Relaxed surfaces of LaAgSi2 (Cmcm)

Miller indices refer to the conventional cell with roughly a = 4.3 Å, b = 17.4 Å, c = 4.2 Å. A slab's termination, or an adsorbate's site, needn't be the most stable one. Unless it was free, the lattice is the bulk crystal's, which may come from another functional.

A (131) slab (8 Ag, 8 La and 16 Si atoms), relaxed in PBEsol:
32
Lattice="6.0209 0 0 1.4577 9.8167 0 0 0 24.9965" pbc="T T F"
Si 5.297 4.793 7.747
Si 6.876 8.499 8.188
La 2.252 5.787 8.39
Ag 0.747 2.86 8.545
Ag 3.839 2.861 8.505
La 3.753 9.595 8.696
Si 5.233 6.869 8.78
Si 5.289 0.834 9.047
Si 2.306 3.391 10.455
Si 3.81 7.204 10.734
La 5.317 4.495 11.067
Ag 0.781 1.418 11.152
Ag 3.855 1.458 11.156
La 6.797 8.216 11.338
Si 2.283 5.502 11.524
Si 3.788 9.287 11.806
Si 5.339 2.039 13.19
Si 6.843 5.823 13.473
La 2.329 3.11 13.658
Ag 0.867 0.091 13.845
Ag 3.813 0.051 13.841
La 3.809 6.83 13.93
Si 5.317 4.122 14.262
Si 6.821 7.934 14.542
Si 2.379 0.675 15.949
Si 3.893 4.457 16.217
La 5.373 1.731 16.3
Ag 2.358 8.465 16.451
Ag 5.287 8.465 16.492
La 0.853 5.539 16.606
Si 2.25 2.826 16.808
Si 3.829 6.533 17.25

A (021) slab (6 Ag, 6 La and 12 Si atoms), relaxed in PBEsol:
24
Lattice="4.2797 0 0 2.1399 9.6909 0 0 0 26.6661" pbc="T T F"
La 2.14 3.057 8.069
Ag 4.28 9.484 8.819
Si 4.28 5.027 8.865
Si 4.28 1.092 8.984
Si 4.28 7.155 9.845
Si 4.28 3.088 10.272
Ag 2.14 8.444 10.354
La 2.14 5.21 11.27
La 2.14 1.19 11.648
Ag 4.28 7.6 12.37
Si 4.28 3.292 12.659
Si 2.14 8.881 12.931
Si 4.28 5.386 13.736
Si 4.28 1.285 14.007
Ag 2.14 6.667 14.296
La 2.14 3.386 15.018
La 4.28 9.058 15.396
Ag 4.28 5.823 16.312
Si 4.28 1.488 16.394
Si 2.14 7.113 16.821
Si 4.28 3.484 17.682
Ag 2.14 4.783 17.847
Si 2.14 9.24 17.801
La 2.14 1.52 18.597

A (150) slab (8 Ag, 8 La and 16 Si atoms), relaxed in PBEsol:
32
Lattice="4.235 0 0 0 13.8006 0 0 0 25.1515" pbc="T T F"
Si 3.176 0.017 8.076
Si 1.059 5.45 8.131
Ag 3.176 11.222 8.13
La 1.059 2.249 8.476
La 3.176 7.729 8.551
Si 1.059 10.034 8.795
Si 3.176 4.584 8.915
Ag 1.059 12.76 9.111
Ag 3.176 0.578 10.56
Si 3.176 3.138 10.767
Si 1.059 8.711 10.762
La 1.059 5.524 11.233
La 3.176 11.061 11.241
Si 3.176 7.888 11.608
Si 1.059 13.43 11.647
Ag 1.059 2.232 11.882
Ag 3.176 3.876 13.27
Si 3.176 6.478 13.505
Si 1.059 12.02 13.543
La 3.176 0.584 13.919
La 1.059 8.848 13.91
Si 1.059 2.969 14.384
Si 3.176 11.197 14.39
Ag 1.059 5.529 14.591
Ag 3.176 7.148 16.04
Si 1.059 1.524 16.237
Si 3.176 9.874 16.357
La 1.059 12.179 16.601
La 3.176 3.858 16.675
Si 3.176 0.658 17.02
Ag 1.059 8.687 17.021
Si 1.059 6.091 17.075

A (061) slab (10 Ag, 10 La and 20 Si atoms), relaxed in PBEsol:
40
Lattice="4.2797 0 0 2.1399 15.4076 0 0 0 26.4191" pbc="T T F"
Si 4.28 3.739 7.871
La 2.139 1.454 8.096
Ag 4.28 6.359 8.083
Si 2.14 14.513 8.276
Si 2.14 12.091 8.482
Si 2.14 7.467 8.788
La 4.28 9.78 8.759
Ag 2.14 4.712 8.864
Si 4.28 0.413 10.215
Ag 4.28 2.982 10.31
La 4.28 13.425 10.413
Si 2.14 11.093 10.642
Si 2.141 8.657 10.831
La 4.28 6.235 11.162
Ag 2.14 1.263 11.44
Si 2.14 3.86 11.397
Si 2.14 12.401 12.595
Ag 2.14 14.974 12.621
La 4.28 9.95 12.786
Si 2.141 7.58 13.04
Si 2.139 5.161 13.379
La 4.279 2.791 13.633
Si 2.14 0.34 13.824
Ag 4.28 13.175 13.798
Si 2.14 8.881 15.023
Ag 2.14 11.478 14.979
La 4.279 6.506 15.257
Si 2.139 4.084 15.588
Si 2.14 1.648 15.777
La 2.139 14.723 16.006
Ag 4.28 9.759 16.109
Si 4.28 12.328 16.204
Si 2.14 5.274 17.631
Ag 2.14 8.029 17.555
La 4.279 2.961 17.66
Si 2.139 0.65 17.937
Si 4.279 13.636 18.143
Ag 4.28 6.382 18.336
La 2.14 11.287 18.323
Si 4.28 9.002 18.549
